Relaxed structures: P-6m2 WN(10-10) on R-3c Al2O3(11-23)

10 cells of WN(10-10) on 2 of Al2O3(11-23), with [1-21-3] along [1-100]; the film is strained by +2.8% and −4.0% in the plane and +0.7% along its normal. The learned potential PET-MAD placed the film on the substrate, for up to three pairs of terminations. DFT then relaxed up to 6 Å on each side of the interface, with the rest of the substrate held and the rest of the film rigid, and the same atoms of each slab alone.

The interface (64 Al, 50 N, 96 O and 50 W atoms), relaxed in r2SCAN+rVV10:
260
Lattice="2.2049 7.9246 0 -10.229 0 0 0 0 43.2" pbc="T T F"
Al -5.813 0.337 7.544
Al -0.699 0.337 7.544
O -7.489 0.616 7.554
O -2.375 0.616 7.554
O -6.798 3.357 7.714
O -1.683 3.357 7.714
O -6.132 5.739 7.739
O -1.018 5.739 7.739
O -4.039 3.881 7.825
O 1.076 3.881 7.825
Al -7.748 4.957 7.899
Al -2.634 4.957 7.899
Al -8.183 2.3 8.039
Al -3.068 2.3 8.039
O -3.515 6.601 7.971
O 1.599 6.601 7.971
O -9.819 1.463 8.052
O -4.705 1.463 8.052
Al -5.519 4.222 8.729
Al -0.405 4.222 8.729
Al -5.453 6.993 8.752
Al -0.339 6.993 8.752
O -7.453 4.918 9.723
O -2.339 4.918 9.723
Al -4.86 1.388 9.912
Al 0.255 1.388 9.912
O -8.221 2.165 9.881
O -3.106 2.165 9.881
O -6.737 7.645 9.86
O -1.623 7.645 9.86
O -6.328 0.231 9.985
O -1.214 0.231 9.985
O -4.831 5.72 10.026
O 0.283 5.72 10.026
Al -8.204 6.515 10.105
Al -3.09 6.515 10.105
O -5.661 3.009 10.199
O -0.547 3.009 10.199
Al -7.439 3.528 10.867
Al -2.324 3.528 10.867
Al -7.76 0.737 11.096
Al -2.645 0.737 11.096
O -9.59 1.24 11.761
O -4.476 1.24 11.761
O -8.905 4.016 11.919
O -3.791 4.016 11.919
Al -4.905 5.634 11.919
Al 0.209 5.634 11.919
O -8.23 6.443 11.919
O -3.115 6.443 11.919
O -7.023 2.07 12.153
O -1.909 2.07 12.153
Al -5.233 2.879 12.152
Al -0.119 2.879 12.152
O -6.348 4.497 12.153
O -1.233 4.497 12.153
O -5.673 7.27 12.322
O -0.558 7.27 12.322
Al -7.463 7.768 12.96
Al -2.348 7.768 12.96
Al -7.79 5.013 13.192
Al -2.676 5.013 13.192
O -4.466 5.512 13.83
O 0.649 5.512 13.83
O -5.995 0.361 13.999
O -0.881 0.361 13.999
Al -7.11 1.978 14
Al -1.996 1.978 14
O -5.32 2.788 13.999
O -0.206 2.788 13.999
O -8.553 0.841 14.234
O -3.438 0.841 14.234
O -7.023 6.339 14.234
O -1.909 6.339 14.234
Al -5.233 7.148 14.233
Al -0.119 7.148 14.233
O -7.878 3.615 14.402
O -2.763 3.615 14.402
Al -4.553 4.113 15.04
Al 0.561 4.113 15.04
Al -4.881 1.358 15.273
Al 0.234 1.358 15.273
O -6.671 1.856 15.911
O -1.556 1.856 15.911
O -5.995 4.63 16.08
O -0.881 4.63 16.08
Al -7.11 6.247 16.081
Al -1.996 6.247 16.081
O -5.32 7.057 16.08
O -0.206 7.057 16.08
O -9.228 2.683 16.314
O -4.114 2.683 16.314
Al -7.438 3.492 16.313
Al -2.323 3.492 16.313
O -8.553 5.11 16.314
O -3.438 5.11 16.314
O -7.878 7.884 16.483
O -2.763 7.884 16.483
Al -6.758 0.457 17.121
Al -1.643 0.457 17.121
Al -4.881 5.627 17.354
Al 0.234 5.627 17.354
O -6.671 6.125 17.992
O -1.556 6.125 17.992
O -8.2 0.974 18.161
O -3.086 0.974 18.161
Al -9.315 2.592 18.161
Al -4.201 2.592 18.161
O -7.525 3.401 18.161
O -2.411 3.401 18.161
O -5.642 1.459 18.398
O -0.525 1.45 18.394
O -4.102 6.946 18.389
O 1.025 6.941 18.373
Al -7.421 7.774 18.427
Al -2.318 7.774 18.424
O -4.954 4.233 18.572
O 0.158 4.227 18.554
Al -6.765 4.735 19.22
Al -1.658 4.725 19.203
Al -1.99 1.941 19.44
Al -7.102 1.951 19.451
O -8.875 2.458 20.102
O -3.762 2.462 20.145
Al 0.962 6.846 20.178
Al -4.169 6.864 20.221
O -8.204 5.251 20.294
O -3.083 5.259 20.284
O -7.523 7.668 20.314
O -2.417 7.698 20.283
O -1.218 3.288 20.425
Al 0.573 4.088 20.426
O -0.492 5.739 20.437
O -6.31 3.299 20.458
Al -4.537 4.107 20.467
O -5.628 5.74 20.491
O -7.138 0.543 20.616
O -1.992 0.527 20.578
Al -9.007 1.186 21.503
Al -3.925 1.192 21.541
Al -1.842 6.337 21.509
Al -6.994 6.311 21.612
Al -1.242 3.147 22.248
O 0.39 3.976 22.234
Al -6.36 3.182 22.284
O -4.702 4.071 22.331
O -3.707 6.764 22.289
Al -1.673 0.452 22.381
O -0.265 1.553 22.416
O 1.385 6.731 22.385
Al -6.799 0.464 22.458
O -5.391 1.58 22.492
O -1.126 7.609 22.518
O -2.623 2.039 22.643
O -7.742 2.061 22.582
O -6.241 7.601 22.613
O -1.94 4.838 22.702
O -7.193 4.779 22.786
Al -3.612 5.181 23.046
Al 1.331 5.098 23.057
N 0.773 4.906 24.964
N -3.325 5.493 24.988
N -6.747 0.058 25.062
N -0.444 0.81 25.126
N -8.175 2.446 25.148
N -1.797 3.218 25.118
N -5.693 3.958 25.143
N -0.672 7.178 25.131
N -4.29 1.617 25.154
N -7.043 6.387 25.153
W -8.706 0.444 25.761
W -2.366 1.222 25.809
W -6.237 2.014 25.829
W 0.113 2.794 25.83
W -7.592 4.388 25.835
W -1.247 5.198 25.757
W -2.615 7.59 25.801
W -3.753 3.562 25.855
W -5.166 5.976 25.859
W 1.262 6.811 25.859
N -3.864 6.769 27.449
N -3.587 0.439 27.494
N -7.483 1.212 27.466
N -1.13 2.011 27.488
N -5.016 2.784 27.515
N -8.844 3.641 27.464
N -2.51 4.398 27.457
N -6.379 5.179 27.515
N -0.003 5.98 27.455
N -7.718 7.597 27.5
W -9.4 1.648 28.247
W -0.576 3.994 28.217
W -1.93 6.377 28.226
W -1.645 0.043 28.273
W -5.547 0.808 28.254
W -3.07 2.414 28.279
W -6.922 3.209 28.278
W -4.425 4.797 28.266
W -8.318 5.593 28.272
W -5.81 7.16 28.263
N -6.782 0.036 29.914
N -0.424 0.828 29.914
N -4.295 1.621 29.914
N -8.166 2.413 29.914
N -1.808 3.206 29.914
N -5.679 3.998 29.914
N 0.679 4.791 29.914
N -3.192 5.583 29.914
N -7.064 6.376 29.914
N -0.706 7.168 29.914
W -8.715 0.434 30.756
W -2.357 1.227 30.756
W -6.228 2.019 30.756
W 0.13 2.811 30.756
W -3.741 3.604 30.756
W -7.612 4.396 30.756
W -1.254 5.189 30.756
W -5.126 5.981 30.756
W 1.232 6.774 30.756
W -2.639 7.566 30.756
N -3.596 0.439 32.382
N -7.467 1.232 32.382
N -1.109 2.024 32.382
N -4.98 2.817 32.382
N -8.852 3.609 32.382
N -2.494 4.401 32.382
N -6.365 5.194 32.382
N -0.007 5.986 32.382
N -3.878 6.779 32.382
N -7.749 7.571 32.382
W -1.659 0.046 33.241
W -5.53 0.838 33.241
W -9.401 1.631 33.241
W -3.043 2.423 33.241
W -6.914 3.216 33.241
W -0.556 4.008 33.241
W -4.427 4.801 33.241
W -8.299 5.593 33.241
W -1.941 6.386 33.241
W -5.812 7.178 33.241
N -6.78 0.04 34.894
N -0.422 0.833 34.894
N -4.293 1.625 34.894
N -8.164 2.418 34.894
N -1.806 3.21 34.894
N -5.678 4.003 34.894
N 0.68 4.795 34.894
N -3.191 5.587 34.894
N -7.062 6.38 34.894
N -0.704 7.173 34.894
W -8.716 0.435 35.624
W -2.358 1.228 35.624
W -6.229 2.02 35.624
W 0.129 2.812 35.624
W -3.742 3.605 35.624
W -7.613 4.397 35.624
W -1.255 5.19 35.624
W -5.126 5.982 35.624
W 1.232 6.775 35.624
W -2.64 7.567 35.624

The strained slab of P-6m2 WN(10-10) alone (50 N and 50 W atoms), relaxed in r2SCAN+rVV10:
100
Lattice="2.2049 7.9246 0 -10.229 0 0 0 0 24" pbc="T T F"
N -6.785 0.051 6.724
N -0.427 0.844 6.724
N -4.298 1.636 6.724
N -8.169 2.429 6.724
N -1.812 3.221 6.724
N -5.683 4.013 6.724
N 0.675 4.806 6.724
N -3.196 5.598 6.724
N -7.067 6.391 6.724
N -0.709 7.183 6.724
W -8.721 0.447 7.449
W -2.363 1.24 7.449
W -6.234 2.032 7.449
W 0.124 2.825 7.449
W -3.748 3.617 7.449
W -7.619 4.41 7.449
W -1.261 5.202 7.449
W -5.132 5.995 7.449
W 1.226 6.787 7.449
W -2.645 7.58 7.449
N -3.605 0.449 9.11
N -7.476 1.241 9.11
N -1.118 2.034 9.11
N -4.989 2.826 9.11
N -8.86 3.619 9.11
N -2.502 4.412 9.11
N -6.373 5.204 9.11
N -0.015 5.996 9.11
N -3.887 6.788 9.11
N -7.758 7.581 9.11
W -1.67 0.052 9.885
W -5.541 0.844 9.885
W -9.412 1.637 9.885
W -3.054 2.429 9.885
W -6.926 3.221 9.885
W -0.567 4.014 9.885
W -4.439 4.806 9.885
W -8.309 5.599 9.885
W -1.952 6.391 9.885
W -5.823 7.184 9.885
N -6.788 0.048 11.542
N -0.43 0.841 11.542
N -4.301 1.633 11.542
N -8.173 2.426 11.542
N -1.815 3.218 11.542
N -5.686 4.011 11.542
N 0.672 4.803 11.542
N -3.199 5.596 11.542
N -7.07 6.388 11.542
N -0.712 7.181 11.542
W -8.721 0.447 12.384
W -2.364 1.239 12.384
W -6.235 2.032 12.384
W 0.123 2.824 12.384
W -3.748 3.616 12.384
W -7.619 4.409 12.384
W -1.261 5.201 12.384
W -5.132 5.994 12.384
W 1.226 6.786 12.384
W -2.645 7.579 12.384
N -3.603 0.452 14.009
N -7.474 1.244 14.009
N -1.116 2.037 14.009
N -4.987 2.829 14.009
N -8.858 3.621 14.009
N -2.5 4.414 14.009
N -6.371 5.206 14.009
N -0.014 5.999 14.009
N -3.885 6.791 14.009
N -7.756 7.584 14.009
W -1.665 0.058 14.868
W -5.536 0.851 14.868
W -9.408 1.643 14.868
W -3.05 2.436 14.868
W -6.921 3.228 14.868
W -0.563 4.021 14.868
W -4.434 4.813 14.868
W -8.305 5.606 14.868
W -1.947 6.398 14.868
W -5.818 7.191 14.868
N -6.787 0.053 16.521
N -0.429 0.845 16.521
N -4.3 1.638 16.521
N -8.171 2.43 16.521
N -1.813 3.223 16.521
N -5.684 4.015 16.521
N 0.674 4.808 16.521
N -3.197 5.6 16.521
N -7.069 6.392 16.521
N -0.711 7.185 16.521
W -8.722 0.448 17.252
W -2.364 1.24 17.252
W -6.236 2.033 17.252
W 0.122 2.825 17.252
W -3.749 3.617 17.252
W -7.62 4.41 17.252
W -1.262 5.202 17.252
W -5.133 5.995 17.252
W 1.225 6.787 17.252
W -2.646 7.58 17.252
